Relaxed structures: amorphous SiO2/HfO2 with an oxide layer of 50% Tc and 50% Y

Each slab has the added oxide between SiO2 below and HfO2 above. Learned potentials melted, quenched and relaxed it. DFT then relaxed only its middle, for up to 12 steps.

A slab (Hf24O116Si24Tc4Y4), relaxed in r2SCAN:
172
Lattice="10.5 0 0 0 10.5 0 0 0 31" pbc="T T F"
O 9.89 1.242 5.336
O 2.17 0.05 5.377
O 4.675 0.869 5.402
O 7.197 1.579 5.579
O 4.207 8.718 5.738
O 5.341 3.475 5.857
Si 0.76 0.581 6.029
Si 3.661 10.243 6.006
Si 5.706 1.906 6.121
O 4.379 6.017 6.116
O 2.787 3.875 6.218
Si 8.631 1.666 6.329
Si 4.265 4.461 6.571
Si 4.683 7.5 6.728
O 0.191 9.733 6.736
O 8.65 3.185 6.918
O 0.354 4.46 6.887
O 1.183 1.843 6.954
O 6.298 7.531 6.99
Si 1.56 3.396 7.166
O 8.454 5.859 7.293
Si 9.352 4.511 7.522
O 8.646 0.603 7.571
O 3.704 10.429 7.631
O 5.608 1.663 7.739
Si 7.62 7.162 7.877
O 8.622 8.437 7.874
Si 9.533 9.768 7.878
O 3.813 7.754 8.084
O 4.452 4.374 8.195
Si 4.726 0.668 8.662
O 2.054 3.38 8.711
O 9.582 4.357 9.118
Si 3.584 3.384 9.279
O 7.379 6.65 9.407
O 10.152 9.945 9.356
O 3.888 1.79 9.463
O 1.606 8.295 9.478
O 5.892 0.026 9.568
Si 3.181 7.875 9.599
Si 0.283 8.79 10.295
O 4.208 8.918 10.272
Y 7.962 4.391 10.44
O 9.575 7.737 10.594
O 3.958 3.967 10.722
O 3.127 6.725 10.739
Si 7.994 7.365 10.808
Si 5.645 9.489 10.778
O 7.022 8.636 10.889
O 0.779 9.394 11.726
O 0.394 1.729 11.753
O 7.834 6.138 11.823
O 2.958 0.81 11.866
O 8.382 3.096 11.966
O 5.404 10.031 12.252
Tc 1.388 0.533 12.372
Si 3.835 3.993 12.361
Si 3.188 6.749 12.394
O 2.244 3.8 12.717
O 4.228 5.553 12.746
O 1.734 6.327 13.016
O 3.677 8.167 13
O 4.802 3.05 13.172
O 10.201 4.598 13.156
Si 8.929 3.617 13.368
Si 1.275 4.83 13.534
Si 5.024 9.007 13.471
O 6.195 7.997 13.797
O 1.34 0.565 14.052
O 9.6 2.307 14.244
O 7.714 4.158 14.276
O 9.168 10.002 14.366
Y 7.217 6.337 14.514
O 9.338 7.232 14.483
O 7.048 1.254 14.574
O 4.772 10.034 14.669
Tc 8.672 0.974 14.995
Y 5.658 3.104 15.135
O 1.434 4.589 15.108
O 1.066 8.614 15.397
O 5.522 5.296 15.575
Tc 10.201 7.78 15.885
Si 5.024 10.316 16.232
O 4.662 1.413 16.391
O 8.882 1.023 16.674
O 7.57 6.62 16.729
O 0.265 6.418 16.75
O 3.818 3.976 16.89
Si 4.662 5.369 16.941
O 9.208 8.758 16.949
O 3.87 9.434 16.933
O 6.485 9.936 16.857
Hf 0.791 4.149 16.951
O 9.38 4.077 16.989
O 3.772 6.723 17.039
O 6.773 3.139 17.152
O 1.687 2.397 17.609
O 0.958 10.42 17.573
Hf 7.732 4.752 17.881
Si 3.904 8.13 17.865
Hf 7.369 8.23 18.047
Hf 3.697 2.284 18.056
O 5.591 5.351 18.306
Y 7.194 1.364 18.474
O 1.016 4.926 18.716
O 5.311 8.119 18.716
O 2.545 8.313 18.715
Tc 0.939 0.757 19.005
O 5.048 0.902 18.966
O 9.993 1.645 19.157
O 8.137 6.747 19.243
O 8.042 9.793 19.236
O 8.004 3.618 19.536
O 4.057 3.562 19.623
O 2.577 1.303 19.679
O 0.777 9.967 20.206
Hf 4.737 5.461 20.258
O 2.803 6.221 20.459
Hf 1.964 8.133 20.535
Hf 0.955 5.197 20.566
Hf 4.867 10.276 20.687
O 7.053 1.417 20.779
O 0.288 7.049 20.784
O 6.452 5.862 21.107
O 1.336 3.372 21.186
Hf 8.331 6.531 21.249
O 3.618 8.859 21.309
O 6.373 9.294 21.325
Hf 8.156 10.082 21.287
Hf 3.173 2.857 21.393
Hf 8.311 2.862 21.378
O 9.374 4.788 21.688
O 9.375 1.276 21.845
O 4.248 1.232 21.878
O 4.199 4.5 21.917
O 8.955 8.337 21.853
O 2.826 3.02 23.529
O 8.077 3.014 23.525
O 2.818 6.529 23.533
O 8.07 6.524 23.526
O 2.817 10.027 23.53
O 8.067 10.024 23.523
O 0.104 3.021 23.717
O 5.353 3.022 23.717
O 0.097 6.523 23.724
O 5.345 6.524 23.727
O 0.095 10.024 23.724
O 5.344 10.023 23.726
Hf 4.232 1.274 24.012
Hf 9.482 1.273 24.009
Hf 4.237 4.771 24.014
Hf 9.488 4.769 24.008
Hf 4.23 8.275 24.018
Hf 9.482 8.274 24.01
Hf 1.569 3.021 25.111
Hf 6.821 3.018 25.108
Hf 1.567 6.524 25.115
Hf 6.82 6.521 25.111
Hf 1.565 10.025 25.114
Hf 6.817 10.022 25.11
O 0.418 1.277 25.539
O 2.86 1.274 25.487
O 5.67 1.275 25.538
O 8.111 1.268 25.483
O 0.424 4.771 25.538
O 2.864 4.772 25.483
O 5.676 4.77 25.538
O 8.115 4.768 25.476
O 0.418 8.274 25.537
O 2.859 8.279 25.49
O 5.671 8.273 25.541
O 8.111 8.274 25.481

A slab (Hf24O116Si24Tc4Y4), relaxed in r2SCAN:
172
Lattice="10.5 0 0 0 10.5 0 0 0 31" pbc="T T F"
O 2.688 8.373 5.374
O 5.634 8.903 5.413
O 8.114 7.74 5.471
O 8.917 5.226 5.706
O 0.233 7.231 5.695
O 9.83 2.774 5.918
O 2.514 5.866 6.043
O 7.098 3.295 6.122
Si 9.237 6.753 6.134
Si 4.132 8.754 6.075
O 1.936 1.716 6.194
Si 1.753 7.309 6.221
Si 7.04 8.724 6.218
O 4.581 2.198 6.383
Si 8.638 3.799 6.419
O 4.945 4.82 6.364
O 7.721 10.191 6.437
Si 0.407 1.832 6.745
O 3.812 10.216 6.683
O 10.269 0.332 6.79
Si 5.612 3.394 6.787
Si 3.354 1.25 6.895
Si 3.883 5.871 6.939
O 4.424 7.41 6.964
Si 8.854 0.055 7.549
O 6.888 8.104 7.739
O 9.16 6.843 7.757
O 1.863 7.658 7.841
O 8.757 3.938 8.046
O 0.353 2.418 8.284
O 8.46 1.379 8.399
O 5.71 3.415 8.392
O 3.043 1.366 8.463
O 3.432 5.638 8.494
Si 8.254 7.881 8.611
O 9.001 9.326 8.594
Si 9.342 2.672 8.877
Si 2.546 6.866 9.119
O 3.695 7.874 9.665
Si 3.242 1.319 10.025
Si 5.604 3.301 9.986
O 7.913 7.298 10.045
O 1.449 6.579 10.283
O 4.451 2.288 10.434
O 9.566 2.777 10.469
O 3.444 10.327 10.515
O 6.917 2.611 10.669
O 1.975 1.929 10.825
O 5.401 4.72 10.777
Si 4.027 8.868 10.881
O 5.63 9.083 11.12
Si 8.184 7.161 11.63
Si 0.814 6.999 11.744
O 9.71 6.667 11.813
O 10.034 0.485 11.882
Si 9.751 2.089 11.912
O 0.791 8.647 11.878
O 7.242 5.953 12.21
O 3.34 8.276 12.182
Si 6.956 2.212 12.255
Si 5.925 5.004 12.293
O 7.86 8.611 12.322
Si 1.988 2.003 12.438
O 6.602 0.654 12.475
Si 6.464 9.498 12.469
O 0.502 2.75 12.749
Si 0.577 10.008 12.683
O 8.463 2.404 12.803
O 1.502 6.124 12.919
O 1.877 0.464 12.984
O 6.166 3.484 12.991
O 2.935 3.025 13.17
O 4.926 5.674 13.379
O 5.727 9.067 13.813
Y 4.127 7.735 13.997
Y 1.543 4.389 14.124
O 0.021 9.637 14.194
O 9.758 4.42 14.965
O 1.811 7.798 15.016
O 9.713 7.232 15.229
Y 5.049 4.624 15.393
O 7.324 5.938 15.569
Tc 0.322 8.445 15.593
O 3.053 3.772 15.744
O 7.193 3.375 15.829
O 4.048 6.511 15.802
Tc 8.361 4.639 15.969
O 1.866 10.069 16.192
O 9.185 9.801 16.263
O 4.418 0.452 16.588
O 7.605 1.253 17.243
O 0.468 8.297 17.335
O 6.851 9 17.404
Tc 3.027 10.453 17.403
Tc 8.098 10.18 17.544
O 8.874 4.759 17.56
O 1.728 5.307 17.599
Hf 3.268 6.662 17.619
O 3.593 8.674 17.628
O 2.357 1.602 17.688
Hf 2.85 3.561 17.749
O 4.563 4.905 17.689
O 9.293 9.969 18.892
O 1.826 10.024 19.148
O 4.258 0.153 19.214
O 4.135 3.067 19.302
O 4.362 6.801 19.332
O 6.911 0.081 19.434
O 1.558 3.548 19.392
O 6.887 6.669 19.379
O 1.819 7.049 19.395
O 9.748 6.951 19.43
O 6.747 3.338 19.498
Y 5.598 8.679 19.465
Hf 0.551 5.327 19.564
Hf 5.584 5.092 19.71
Hf 0.384 8.638 19.651
Hf 5.538 1.638 19.871
O 9.383 4.824 20.625
O 9.246 1.651 20.757
Hf 8.206 6.882 20.86
Hf 2.892 10.426 20.909
Hf 2.827 3.221 20.99
Hf 8.182 3.283 20.989
Hf 3.077 6.95 21.027
Hf 8.276 10.436 20.977
O 4.096 5.046 21.069
O 4.08 8.712 21.079
O 9.439 8.77 21.115
O 4.16 1.599 21.326
O 6.916 8.571 21.312
O 1.658 1.585 21.432
O 6.883 5.152 21.426
O 1.538 5.264 21.351
O 1.56 8.653 21.397
O 6.796 1.6 21.485
O 2.739 3.386 23.068
O 7.99 3.378 23.07
O 2.745 6.878 23.068
O 7.994 6.881 23.067
O 2.744 10.376 23.071
O 7.993 10.378 23.07
O 0.214 3.379 23.265
O 5.464 3.38 23.264
O 0.22 6.881 23.259
O 5.469 6.881 23.267
O 0.217 10.38 23.265
O 5.467 10.379 23.262
Hf 1.33 1.63 23.554
Hf 6.581 1.63 23.554
Hf 1.333 5.131 23.552
Hf 6.581 5.13 23.553
Hf 1.336 8.631 23.554
Hf 6.585 8.63 23.555
Hf 9.251 6.88 24.649
Hf 3.993 3.38 24.651
Hf 9.244 3.378 24.654
Hf 3.998 6.879 24.654
Hf 4.001 10.378 24.652
Hf 9.248 10.377 24.653
O 2.704 1.635 25.023
O 7.953 1.63 25.027
O 2.701 5.133 25.028
O 7.954 5.133 25.024
O 2.709 8.629 25.028
O 7.96 8.631 25.027
O 5.144 1.628 25.077
O 10.394 1.629 25.081
O 5.143 5.128 25.078
O 10.394 5.13 25.075
O 5.15 8.631 25.079
O 10.4 8.628 25.077

A slab (Hf24O116Si24Tc4Y4), relaxed in r2SCAN:
172
Lattice="10.5 0 0 0 10.5 0 0 0 31" pbc="T T F"
O 8.064 9.692 5.296
O 6.904 7.275 5.538
O 8.141 2.042 5.738
O 1.685 6.778 5.808
O 9.667 7.594 5.812
O 1.143 9.414 5.801
O 4.306 6.373 5.934
Si 8.178 8.204 6.002
O 1.596 1.596 6.115
O 2.412 4.269 6.176
Si 8.206 0.493 6.291
Si 0.683 7.931 6.335
O 10.346 3.455 6.49
Si 2.838 5.842 6.461
Si 5.647 7.048 6.59
Si 0.858 0.258 6.683
Si 1.409 3.101 6.748
O 9.749 0.4 6.805
Si 8.802 3.103 6.814
O 8.108 4.556 6.989
O 5.395 8.51 7.319
O 6.993 0.261 7.386
O 7.948 8.412 7.622
O 6.148 6.028 7.738
O 0.767 7.976 7.966
O 2.857 6.079 8.055
Si 6.639 9.309 8.055
O 8.52 2.298 8.211
O 1.36 10.481 8.206
O 1.627 2.932 8.335
Si 7.375 5.182 8.306
Si 0.899 9.18 9.056
O 6.852 3.969 9.24
O 8.472 5.957 9.23
Si 7.568 2.569 9.55
Si 2.743 2.91 9.546
O 3.764 4.178 9.472
Si 3.394 5.762 9.508
O 6.481 9.194 9.607
O 3.708 1.608 9.734
O 9.912 9.415 9.724
O 4.603 6.75 9.937
O 6.287 1.727 10.115
O 1.89 8.967 10.333
O 2.23 6.009 10.61
O 8.612 2.593 10.774
Si 8.296 6.104 10.846
Si 4.871 1.386 10.878
O 1.909 3.074 10.908
O 6.715 5.919 11.091
Si 9.344 9.061 11.207
Si 6.44 9.43 11.193
O 8.953 7.495 11.303
Si 5.367 6.719 11.381
O 5.202 10.406 11.416
O 7.965 9.856 11.588
O 8.994 4.973 11.746
O 5.913 8.119 11.961
Si 1.684 9.121 11.963
Si 8.934 3.408 12.13
Si 2.602 6.212 12.182
O 0.081 9.396 12.218
O 4.249 1.946 12.299
Si 1.586 3.403 12.43
O 4.224 6.128 12.381
O 0.003 3.109 12.533
O 2.063 7.673 12.641
O 2.546 10.342 12.558
O 1.969 4.903 12.919
Si 3.251 1.112 13.377
O 6.649 4.984 13.411
O 2.023 2.253 13.501
O 8.313 2.787 13.455
O 8.609 10.485 14.336
Y 10.027 1.973 14.463
O 3.684 0.737 14.839
Tc 6.279 5.137 15.038
O 0.53 10.438 15.129
O 0.407 3.856 15.338
O 5.462 6.663 15.253
O 5.333 3.802 15.509
O 6.189 0.333 15.617
Tc 7.864 0.205 15.865
O 7.757 5.013 15.958
O 2.505 5.771 16.113
O 2.556 8.625 16.174
O 8.613 1.734 16.392
Tc 1.343 9.79 16.518
Tc 1.353 4.591 16.617
O 8.17 9.411 16.877
Y 4.404 0.539 17.06
Y 4.316 7.076 17.222
O 2.061 0.627 17.279
O 2.182 3.366 17.387
O 0.228 9.135 17.631
O 0.258 5.329 17.716
O 5.002 9.047 17.73
Y 7.023 3.698 17.765
O 5.603 2.088 17.898
O 5.548 5.404 17.885
O 3.866 0.402 19.41
O 8.977 3.615 19.361
O 3.821 7.11 19.373
O 9.14 0.291 19.628
O 9.151 7.279 19.617
O 1.097 0.3 19.713
O 3.916 3.758 19.693
O 1.125 7.264 19.665
O 6.369 0.231 19.751
O 1.022 3.743 19.793
O 6.408 3.773 19.796
O 6.33 7.31 19.76
Hf 5.184 9.051 19.835
Hf 5.099 2.018 19.989
Hf 5.116 5.497 19.975
Hf 10.386 5.566 19.954
Hf 10.326 9.019 19.997
Hf 10.324 1.99 20.072
Hf 2.528 0.272 21.124
Hf 2.52 7.259 21.126
Hf 7.762 0.242 21.195
Hf 2.525 3.764 21.182
Hf 7.815 3.751 21.232
Hf 7.761 7.274 21.17
O 3.661 9.009 21.193
O 8.94 5.452 21.348
O 3.636 1.974 21.441
O 3.641 5.562 21.424
O 8.928 9.015 21.444
O 8.95 2.04 21.502
O 1.132 1.993 21.647
O 6.41 2.015 21.63
O 6.42 5.508 21.633
O 1.124 5.557 21.605
O 1.139 9.008 21.603
O 6.415 9.022 21.636
O 2.301 0.261 23.301
O 7.55 0.267 23.308
O 2.301 3.768 23.302
O 7.556 3.764 23.31
O 2.305 7.263 23.301
O 7.556 7.258 23.306
O 5.025 0.267 23.503
O 10.271 0.264 23.493
O 5.026 3.764 23.495
O 10.277 3.768 23.506
O 5.029 7.264 23.503
O 10.277 7.267 23.498
Hf 0.886 2.014 23.781
Hf 6.141 2.016 23.793
Hf 0.892 5.518 23.787
Hf 6.143 5.513 23.789
Hf 0.89 9.018 23.783
Hf 6.139 9.015 23.789
Hf 3.55 0.264 24.888
Hf 8.804 0.263 24.89
Hf 3.553 3.763 24.885
Hf 8.804 3.765 24.896
Hf 3.553 7.263 24.889
Hf 8.806 7.264 24.891
O 2.254 2.014 25.254
O 4.695 2.018 25.314
O 7.507 2.018 25.269
O 9.949 2.01 25.309
O 2.255 5.519 25.264
O 4.697 5.51 25.308
O 7.507 5.514 25.267
O 9.951 5.519 25.314
O 2.257 9.016 25.258
O 4.699 9.013 25.314
O 7.51 9.014 25.26
O 9.952 9.017 25.311

A slab (Hf24O116Si24Tc4Y4), relaxed in r2SCAN:
172
Lattice="10.5 0 0 0 10.5 0 0 0 31" pbc="T T F"
O 3.106 8.949 5.243
O 0.48 10.253 5.272
O 5.95 8.423 5.394
O 4.925 0.256 5.723
O 8.492 9.428 5.831
Si 4.584 9.181 5.921
O 8.967 1.576 5.972
Si 1.683 9.349 5.966
O 7.892 6.78 6.069
Si 9.61 0.079 6.15
Si 7.364 8.308 6.238
O 0.907 7.991 6.359
O 6.48 2.259 6.487
O 8.209 4.13 6.662
O 10.202 5.732 6.782
Si 5.309 1.259 6.928
Si 8.014 2.541 6.894
Si 8.597 5.654 7.013
O 3.987 2.076 7.296
O 2.145 10.183 7.278
Si 0.682 6.831 7.438
O 4.511 8.769 7.515
O 10.131 0.107 7.708
O 2.105 6.207 7.809
O 7.072 8.589 7.822
O 5.833 0.377 8.19
Si 1.116 0.447 8.271
O 1.533 2.036 8.256
O 8.243 2.182 8.466
Si 3.064 2.583 8.494
Si 5.747 9.278 8.46
O 3.358 4.165 8.562
O 8.265 6.064 8.563
O 0.012 7.313 8.842
Si 2.675 5.5 9.129
O 1.367 4.753 9.749
Si 9.369 6.514 9.668
O 1.035 0.129 9.868
O 3.716 1.97 9.863
O 5.393 8.851 9.931
Si 7.676 2.24 9.972
O 3.152 6.498 10.273
O 0.109 2.542 10.53
O 9.575 5.087 10.513
O 7.23 0.838 10.576
O 7.402 3.519 10.79
Si 0.376 4.126 10.808
O 8.981 7.513 10.862
Si 0.826 1.157 11.135
Si 5.316 8.24 11.449
Si 3.709 2.007 11.494
O 6.067 6.846 11.556
Si 2.641 7.054 11.771
O 1.054 7.516 11.831
O 2.276 1.3 11.858
O 3.567 3.526 12.033
O 3.748 8.225 11.96
Si 6.493 0.455 12.051
O 5.113 1.357 12.053
Y 7.571 5.49 12.14
O 10.232 0.726 12.199
O 0.961 4.212 12.286
Si 9.937 7.565 12.28
O 6.074 9.43 12.26
O 2.863 5.879 12.856
Si 2.453 4.31 12.964
O 9.491 8.958 12.95
O 7.748 0.641 13.075
O 9.36 6.309 13.052
Si 9.266 0.018 13.285
O 6.831 5.555 14.182
O 2.367 3.606 14.373
O 9.741 0.333 14.784
O 7.854 8.063 15.126
O 3.056 9.447 15.362
Tc 7.373 6.514 15.575
Si 1.598 3.84 15.83
O 0.073 3.311 15.853
O 5.215 4.069 16.045
O 1.799 5.402 16.147
O 8.648 5.667 16.378
O 1.204 0.434 16.648
Tc 9.902 0.706 16.62
O 8.48 1.725 16.709
O 6.099 6.681 16.656
O 2.457 2.954 16.914
Tc 2.71 9.096 16.963
O 1.181 8.306 17.176
O 9.358 9.801 17.329
O 3.701 7.786 17.43
Y 9.199 3.742 17.567
Tc 5.2 3.777 17.69
O 4.917 2.127 17.845
Y 1.893 6.209 18.041
O 10.475 1.822 18.137
O 3.203 10.367 18.149
O 6.855 4.212 18.219
Hf 1.976 1.713 18.344
O 3.913 4.796 18.395
O 0.242 4.871 18.501
O 2.205 3.05 19.889
O 8.845 3.338 20.001
O 1.839 8.488 20.116
O 5.21 8.506 20.118
O 1.764 0.548 20.16
O 5.211 0.572 20.246
O 9.025 0.556 20.244
O 5.365 3.304 20.204
O 9.043 8.499 20.165
O 1.956 5.713 20.281
O 8.8 5.793 20.311
O 5.398 5.771 20.362
Y 7.121 9.761 20.366
Hf 10.495 4.618 20.489
Hf 3.643 9.708 20.533
Hf 3.714 4.5 20.639
Hf 7.102 4.533 20.582
Hf 0.098 9.693 20.657
Hf 5.398 1.881 21.739
Hf 8.891 1.904 21.685
Hf 1.909 1.894 21.76
O 0.202 3.043 21.772
Hf 1.885 7.173 21.788
Hf 5.376 7.217 21.755
Hf 8.851 7.212 21.768
O 7.169 3.068 21.948
O 7.114 8.279 21.94
O 3.586 8.333 22.035
O 3.604 3.06 22.055
O 0.162 8.33 22.119
O 0.169 0.536 22.233
O 3.547 0.504 22.177
O 7.128 0.591 22.171
O 0.141 5.813 22.172
O 3.608 5.802 22.232
O 7.133 5.775 22.239
O 1.874 1.695 23.879
O 5.375 1.694 23.882
O 8.875 1.696 23.882
O 1.876 6.947 23.888
O 5.375 6.942 23.885
O 8.879 6.947 23.885
O 1.879 4.419 24.077
O 5.377 4.416 24.079
O 8.878 4.419 24.082
O 1.878 9.667 24.08
O 5.379 9.666 24.077
O 8.877 9.667 24.079
Hf 0.127 0.282 24.363
Hf 3.629 0.28 24.362
Hf 7.129 0.282 24.366
Hf 0.128 5.534 24.37
Hf 3.628 5.533 24.367
Hf 7.128 5.531 24.367
Hf 1.878 2.944 25.465
Hf 5.377 2.944 25.468
Hf 8.878 2.944 25.468
Hf 1.877 8.196 25.473
Hf 5.377 8.195 25.469
Hf 8.877 8.195 25.47
O 0.127 1.649 25.835
O 3.627 1.648 25.833
O 7.128 1.648 25.84
O 0.127 6.901 25.843
O 3.629 6.899 25.841
O 7.128 6.899 25.838
O 0.13 4.089 25.892
O 3.627 4.09 25.893
O 7.126 4.09 25.894
O 0.127 9.343 25.892
O 3.629 9.341 25.893
O 7.126 9.341 25.893

A slab (Hf24O116Si24Tc4Y4), relaxed in r2SCAN:
172
Lattice="10.5 0 0 0 10.5 0 0 0 31" pbc="T T F"
O 5.563 3.87 5.306
O 8.309 4.967 5.32
O 2.836 3.386 5.54
O 0.028 6.51 5.579
O 0.514 9.245 5.695
O 0.252 3.848 5.803
O 1.137 1.319 5.997
Si 7.028 4.199 6.007
Si 9.777 5.136 6.041
O 6.629 0.207 6.2
O 9.182 0.542 6.219
O 7.637 2.713 6.216
Si 4.324 3.213 6.182
O 4.456 1.588 6.31
Si 1.472 2.885 6.276
Si 0.607 7.782 6.409
O 4.326 9.26 6.359
Si 0.201 0.11 6.53
Si 7.81 1.194 6.715
O 2.194 7.564 6.727
Si 5.103 0.162 6.752
O 6.644 5.121 7.302
Si 3.623 8.075 7.298
O 4.559 6.758 7.511
O 4.365 4.037 7.604
O 9.522 5.233 7.629
O 10.154 7.907 7.732
O 1.792 2.909 7.868
Si 5.218 5.362 8.07
O 0.399 10.289 8.152
O 7.838 1.337 8.317
O 5.194 0.178 8.359
O 3.38 8.829 8.723
Si 10.381 8.952 8.965
Si 9.587 5.029 9.208
Si 1.019 2.909 9.321
O 8.397 3.948 9.428
O 10.1 2.044 9.522
Si 8.46 2.317 9.469
Si 4.287 9.913 9.492
O 0.544 4.43 9.564
O 5.305 5.419 9.656
O 9.112 9.403 9.856
O 0.891 8.157 9.979
O 3.212 0.359 10.195
O 9.523 6.313 10.195
O 2.061 2.594 10.5
O 5.184 9.219 10.63
O 7.409 2.074 10.689
Si 0.178 7.133 11.039
O 4.733 2.194 11.14
Si 3.2 1.626 11.185
Si 5.071 5.368 11.251
O 7.406 8.146 11.366
Si 8.702 9.068 11.399
Si 6.203 2.627 11.636
O 3.539 4.97 11.62
O 6.117 4.248 11.823
O 1.164 6.149 11.82
Si 5.87 8.342 11.793
O 5.305 6.833 11.864
O 9.889 8.147 12.055
O 8.445 10.426 12.211
O 2.684 1.338 12.656
Si 2.434 5.57 12.654
O 6.631 1.892 13.036
O 5.818 9.11 13.216
Si 8.091 1.117 13.254
O 9.257 2.199 13.323
Y 0.904 2.036 13.571
O 1.904 4.302 13.621
O 3.035 6.632 13.65
O 0.11 10.461 14.175
O 6.533 6.824 14.6
O 7.726 0.429 14.711
O 8.509 8.481 14.709
O 6.358 3.98 14.871
O 0.76 7.968 14.951
Hf 6.437 9.134 15.072
Tc 10.051 9.164 15.155
Si 2.049 4.167 15.305
O 8.748 5.214 15.288
Tc 7.099 5.43 15.411
O 1.449 2.714 15.526
Y 2.884 7.217 15.628
O 4.605 8.526 15.731
O 3.573 4.446 15.867
Y 6.709 1.939 15.999
O 1.242 5.393 16.009
O 5.771 0.157 16.361
O 10.024 9.704 16.739
O 2.83 0.484 17.068
O 6.525 5.514 17.064
O 9.236 7.013 17.16
O 6.925 8.438 17.35
O 8.438 2.106 17.459
O 1.554 7.603 17.514
Hf 4.56 4.662 17.628
O 4.073 6.662 17.572
Hf 0.32 6.068 17.715
O 0.502 1.448 17.77
O 5.859 3.078 17.815
Y 4.995 9.148 17.763
O 0.012 3.993 18.158
O 3.259 2.868 18.299
Tc 9.826 2.435 18.438
Tc 3.038 1.174 18.585
Hf 8.238 7.78 18.715
Hf 2.849 7.403 19.037
O 4.652 0.61 19.097
O 2.688 9.444 19.11
O 1.977 5.565 19.222
O 5.153 4.927 19.532
O 8.81 9.477 19.471
O 8.335 3.954 19.588
O 9.812 6.474 19.601
Hf 6.429 3.26 19.836
O 1.923 1.155 19.956
O 4.638 7.653 20.039
O 9.764 1.81 20.07
O 7.13 1.395 20.239
O 7.281 6.819 20.295
Hf 8.707 5.383 20.893
O 1.815 7.671 20.878
Hf 8.657 0.177 20.974
O 4.943 2.506 20.973
Hf 1.856 9.72 20.955
Hf 5.378 6.159 21.097
Hf 5.357 0.663 21.225
Hf 1.69 5.697 21.214
O 6.856 4.627 21.61
O 3.536 5.167 21.647
O 10.487 9.962 21.641
O 0.009 4.727 21.665
O 6.948 9.883 21.704
O 3.652 10.049 21.675
O 1.757 0.748 23.3
O 5.262 0.745 23.299
O 8.761 0.749 23.3
O 1.766 5.998 23.314
O 5.265 5.997 23.314
O 8.768 6.002 23.32
O 1.761 3.471 23.505
O 5.264 3.47 23.502
O 8.764 3.474 23.508
O 1.766 8.718 23.497
O 5.264 8.716 23.498
O 8.765 8.721 23.506
Hf 0.014 4.589 23.801
Hf 3.514 4.586 23.794
Hf 7.014 4.588 23.799
Hf 0.016 9.836 23.782
Hf 3.515 9.834 23.78
Hf 7.013 9.834 23.784
Hf 1.761 1.996 24.888
Hf 5.262 1.996 24.887
Hf 8.761 1.996 24.889
Hf 5.265 7.25 24.896
Hf 1.767 7.251 24.895
Hf 8.767 7.253 24.902
O 0.009 0.701 25.257
O 3.512 0.703 25.252
O 7.011 0.701 25.256
O 0.012 3.143 25.323
O 3.512 3.144 25.317
O 7.011 3.143 25.321
O 0.022 5.955 25.277
O 3.517 5.955 25.268
O 7.015 5.955 25.274
O 0.019 8.399 25.316
O 3.515 8.4 25.316
O 7.013 8.398 25.317
